Relaxed structures from a DFT study of the reaction O-TaCl4* + BEt3 → O-TaEtCl3* + BEt2Cl (ligand swap with a co-reactant; following O-H* + TaCl5 → O-TaCl4* + HCl; the grafted Ta is bonded to one O and one OH of the surface) on α-cristobalite SiO2(101) with 4.9 single silanols per nm²

They can include metastable forms and reference structures, such as a clean host or a free molecule. Learned potentials proposed many of the starting structures, and made any amorphous part.

A slab (C2Cl3H20O64Si32Ta), relaxed in r2SCAN+rVV10 with the first 40 atoms held:
122
Lattice="12.8567 0 0 -2.0524 12.6918 0 0 0 27.5" pbc="T T F"
H 7.08 2.814 6
H 3.353 5.987 6
H -0.375 9.16 6
H 8.755 12.333 6
H 1.73 0.184 6.474
H 10.859 3.357 6.474
H 7.132 6.53 6.474
H 3.405 9.703 6.474
O 5.86 1.102 7.332
O 2.133 4.275 7.332
O 11.262 7.448 7.332
O 7.535 10.621 7.332
Si 6.589 2.542 7.355
Si 2.862 5.715 7.355
Si -0.866 8.888 7.355
Si 8.264 12.061 7.355
Si 2.254 0.295 7.843
O 9.267 0.518 7.773
Si 11.383 3.467 7.843
O 5.539 3.691 7.773
Si 7.656 6.64 7.843
O 1.812 6.864 7.773
Si 3.929 9.813 7.843
O 10.941 10.037 7.773
O 0 2.816 7.898
O 9.129 5.989 7.898
O 5.402 9.162 7.898
O 1.675 12.335 7.898
Si 5.232 0.017 8.345
O 2.383 1.84 8.29
Si 1.505 3.19 8.345
O 11.512 5.013 8.29
Si 10.634 6.363 8.345
O 7.785 8.186 8.29
Si 6.907 9.536 8.345
O 4.058 11.358 8.29
O 7.806 2.577 8.414
O 4.078 5.75 8.414
O 0.351 8.923 8.414
O 9.481 12.096 8.414
Si 1.65 8.062 8.846
Si 9.107 1.719 8.854
O 10.407 2.676 8.863
Si 5.376 4.891 8.851
O 6.679 5.846 8.864
O 2.949 9.024 8.865
Si 10.785 11.239 8.854
O -0.774 12.199 8.861
O 5.229 0.666 9.826
O 1.519 3.864 9.804
O 10.619 7.006 9.827
O 6.929 10.178 9.823
O 5.171 4.303 10.342
O 1.461 7.443 10.324
O 8.932 1.14 10.354
O 10.651 10.666 10.361
O 0.054 2.229 11.228
Si 0.831 3.65 11.24
Si 4.568 0.486 11.281
O 9.172 5.409 11.321
Si 9.965 6.821 11.292
O 5.467 8.557 11.279
Si 6.266 9.963 11.274
O 1.705 11.776 11.31
O 3.581 1.709 11.627
O -0.188 4.856 11.564
O 8.977 8.055 11.625
O 5.248 11.191 11.564
Si 1.941 7.683 11.85
Si 9.414 1.386 11.884
Si 5.666 4.542 11.866
Si -1.758 10.926 11.899
O 7.121 3.894 12.098
O 3.409 7.072 12.115
O 2.071 9.273 12.119
O 10.883 0.783 12.158
O 9.512 2.954 12.228
O 5.809 6.115 12.188
O -0.296 10.314 12.237
O -1.632 12.502 12.217
O 5.749 0.469 12.389
Si 12.432 1.177 12.371
O 1.998 3.696 12.354
Si 8.65 4.313 12.402
O 11.152 6.847 12.391
Si 4.954 7.469 12.367
O 7.42 10.009 12.4
Si 1.271 10.639 12.368
Si -0.4 5.961 12.736
Si 5.028 12.315 12.701
O 8.361 0.592 12.839
Si 3.313 2.85 12.756
O 0.883 6.948 12.82
Si 8.764 9.178 12.786
O 10.024 10.188 12.845
O 4.602 3.82 12.851
O -0.175 1.85 13.832
O 5.257 8.096 13.835
O 8.761 4.898 13.905
O 1.714 11.177 13.861
H 0.744 1.854 14.141
O -0.722 5.228 14.149
O 4.687 11.554 14.129
O 2.88 2.195 14.174
H 9.633 5.137 14.239
H -0.394 4.333 14.283
O 8.608 8.531 14.256
H 7.774 8.091 14.45
H 4.548 8.109 14.49
H 5.424 11.206 14.646
H 3.526 1.705 14.707
Cl 2.472 8.67 15.327
Ta 2.595 11.018 15.514
Cl 4.893 0.628 15.96
H 0.271 10.183 16.451
H 0.315 11.939 16.475
C 0.88 11.042 16.755
Cl 4.417 10.616 16.949
C 1.146 11.017 18.263
H 1.674 10.111 18.559
H 1.747 11.872 18.575
H 0.203 11.051 18.813

A slab (C2Cl3H20O64Si32Ta), relaxed in r2SCAN+rVV10 with the first 40 atoms held:
122
Lattice="12.8567 0 0 -2.0524 12.6918 0 0 0 27.5" pbc="T T F"
H 7.08 2.814 6
H 3.353 5.987 6
H -0.375 9.16 6
H 8.755 12.333 6
H 1.73 0.184 6.474
H 10.859 3.357 6.474
H 7.132 6.53 6.474
H 3.405 9.703 6.474
O 5.86 1.102 7.332
O 2.133 4.275 7.332
O 11.262 7.448 7.332
O 7.535 10.621 7.332
Si 6.589 2.542 7.355
Si 2.862 5.715 7.355
Si -0.866 8.888 7.355
Si 8.264 12.061 7.355
Si 2.254 0.294 7.843
O 9.266 0.518 7.774
Si 11.383 3.467 7.843
O 5.539 3.691 7.774
Si 7.656 6.64 7.843
O 1.812 6.864 7.774
Si 3.929 9.813 7.843
O 10.942 10.037 7.774
O 0 2.816 7.898
O 9.129 5.989 7.898
O 5.402 9.162 7.898
O 1.675 12.335 7.898
Si 5.232 0.017 8.345
O 2.383 1.84 8.29
Si 1.505 3.19 8.345
O 11.512 5.013 8.29
Si 10.634 6.363 8.345
O 7.785 8.186 8.29
Si 6.907 9.536 8.345
O 4.058 11.358 8.29
O 7.806 2.577 8.414
O 4.078 5.75 8.414
O 0.351 8.923 8.414
O 9.48 12.096 8.414
Si 1.651 8.061 8.846
Si 9.107 1.719 8.855
O 10.407 2.676 8.865
Si 5.376 4.89 8.851
O 6.679 5.845 8.864
O 2.949 9.024 8.864
Si 10.784 11.238 8.853
O -0.775 12.198 8.862
O 5.233 0.668 9.825
O 1.514 3.864 9.806
O 10.619 7.007 9.827
O 6.931 10.182 9.821
O 5.171 4.299 10.34
O 1.469 7.44 10.324
O 8.932 1.141 10.356
O 10.645 10.66 10.357
O 0.056 2.235 11.244
Si 0.834 3.655 11.247
Si 4.573 0.489 11.281
O 9.186 5.405 11.327
Si 9.971 6.821 11.294
O 5.479 8.557 11.276
Si 6.272 9.966 11.274
O 1.699 11.785 11.304
O 3.59 1.716 11.628
O -0.181 4.863 11.578
O 8.978 8.052 11.628
O 5.25 11.188 11.573
Si 1.954 7.69 11.847
Si 9.416 1.381 11.887
Si 5.674 4.54 11.862
Si -1.756 10.921 11.892
O 7.129 3.889 12.086
O 3.421 7.08 12.122
O 2.082 9.282 12.103
O 10.886 0.776 12.155
O 9.518 2.949 12.233
O 5.821 6.113 12.176
O -0.294 10.305 12.224
O -1.626 12.498 12.205
O 5.75 0.464 12.391
Si 12.434 1.17 12.375
O 2.007 3.704 12.355
Si 8.656 4.308 12.402
O 11.159 6.858 12.392
Si 4.971 7.468 12.364
O 7.429 10.013 12.398
Si 1.271 10.641 12.355
Si -0.391 5.978 12.741
Si 5.03 12.312 12.712
O 8.363 0.589 12.843
Si 3.321 2.856 12.757
O 0.894 6.962 12.821
Si 8.769 9.177 12.786
O 10.033 10.184 12.847
O 4.612 3.823 12.854
O -0.174 1.818 13.847
O 5.291 8.084 13.833
O 8.756 4.891 13.907
O 1.697 11.176 13.854
H 0.746 1.831 14.149
O 4.686 11.557 14.14
O 2.886 2.202 14.174
O -0.715 5.265 14.163
H -0.326 4.405 14.346
H 9.625 5.127 14.25
O 8.613 8.534 14.258
H 7.782 8.088 14.449
H 4.582 8.121 14.487
H 3.527 1.705 14.705
H 5.42 11.234 14.677
Cl 2.503 8.662 15.267
H -0.579 9.88 15.369
Ta 2.539 11 15.523
Cl 4.841 0.606 15.98
C -0.283 9.882 16.42
H 0.356 11.941 16.592
H 0.071 8.882 16.664
C 0.788 10.938 16.704
H -1.178 10.083 17.012
Cl 4.336 10.615 16.995
H 1.144 10.884 17.743

A slab (C2Cl3H20O64Si32Ta), relaxed in r2SCAN+rVV10 with the first 40 atoms held:
122
Lattice="12.8567 0 0 -2.0524 12.6918 0 0 0 27.5" pbc="T T F"
H 7.08 2.814 6
H 3.353 5.987 6
H -0.375 9.16 6
H 8.755 12.333 6
H 1.73 0.184 6.474
H 10.859 3.357 6.474
H 7.132 6.53 6.474
H 3.405 9.703 6.474
O 5.86 1.102 7.332
O 2.133 4.275 7.332
O 11.262 7.448 7.332
O 7.535 10.621 7.332
Si 6.589 2.542 7.355
Si 2.862 5.715 7.355
Si -0.866 8.888 7.355
Si 8.264 12.061 7.355
Si 2.254 0.295 7.843
O 9.267 0.518 7.773
Si 11.383 3.467 7.843
O 5.539 3.691 7.773
Si 7.656 6.64 7.843
O 1.812 6.864 7.773
Si 3.929 9.813 7.843
O 10.941 10.037 7.773
O 0 2.816 7.898
O 9.129 5.989 7.898
O 5.402 9.162 7.898
O 1.675 12.335 7.898
Si 5.232 0.017 8.345
O 2.383 1.84 8.29
Si 1.505 3.19 8.345
O 11.512 5.013 8.29
Si 10.634 6.363 8.345
O 7.785 8.186 8.29
Si 6.907 9.536 8.345
O 4.058 11.358 8.29
O 7.806 2.577 8.414
O 4.078 5.75 8.414
O 0.351 8.923 8.414
O 9.481 12.096 8.414
Si 1.646 8.062 8.847
Si 10.776 11.24 8.844
Si 9.104 1.719 8.851
O 10.409 2.672 8.863
Si 5.38 4.895 8.851
O 6.681 5.849 8.862
O 2.95 9.018 8.868
O -0.77 12.186 8.867
O 5.241 0.616 9.848
O 1.569 3.822 9.825
O 10.666 7.008 9.824
O 6.95 10.161 9.833
O 8.899 1.143 10.343
O 1.419 7.465 10.331
O 10.538 10.674 10.334
O 5.204 4.338 10.357
O 0.159 2.111 11.216
O 9.288 5.297 11.239
Si 4.667 0.405 11.34
Si 0.925 3.535 11.27
Si 10.041 6.729 11.282
O 5.524 8.492 11.252
Si 6.327 9.898 11.297
O 1.828 11.678 11.399
O -0.121 4.719 11.602
O 3.656 1.608 11.699
O 9.012 7.911 11.661
O 5.317 11.102 11.662
Si 1.948 7.616 11.849
Si 11.089 10.842 11.84
Si 9.453 1.322 11.855
Si 5.728 4.545 11.876
O -0.3 10.169 11.935
O 10.93 0.687 11.985
O 3.427 6.99 11.995
O 7.195 3.909 12.075
Si 12.457 1.072 12.33
O 9.579 2.883 12.254
O 5.836 6.105 12.289
Si 4.939 7.448 12.339
O 2.075 9.179 12.255
Si 1.212 10.532 12.339
O -1.599 12.39 12.277
O 5.868 0.43 12.417
O 2.076 3.562 12.402
Si 8.741 4.258 12.363
O 11.225 6.737 12.384
O 7.49 9.874 12.419
Si -0.343 5.837 12.75
O 8.451 0.539 12.845
Si 3.428 2.773 12.807
O 4.692 3.777 12.846
O 0.943 6.824 12.838
Si 8.832 9.05 12.805
O 10.087 10.072 12.838
Si 5.121 12.24 12.802
O -0.254 1.796 13.78
O 8.897 4.927 13.837
O 5.053 8.194 13.782
O 1.239 11.046 13.896
H 9.794 4.985 14.191
O -0.683 5.106 14.163
O 4.842 11.574 14.249
O 3.162 2.166 14.284
H -0.363 4.202 14.274
O 8.754 8.408 14.285
H 0.33 1.37 14.42
H 8.296 7.569 14.388
H 4.355 8.06 14.431
H 5.162 10.679 14.395
H 3.915 1.937 14.831
H -0.059 7.502 15.259
H -1.366 9.702 15.325
Cl 2.431 8.942 15.737
Ta 0.961 10.768 15.708
Cl -0.666 12.453 15.855
C -0.637 9.417 16.101
C -0.505 7.902 16.167
H 11.367 7.443 16.286
H 0.122 7.591 17.003
H -1.061 9.819 17.034
Cl 2.119 11.732 17.442
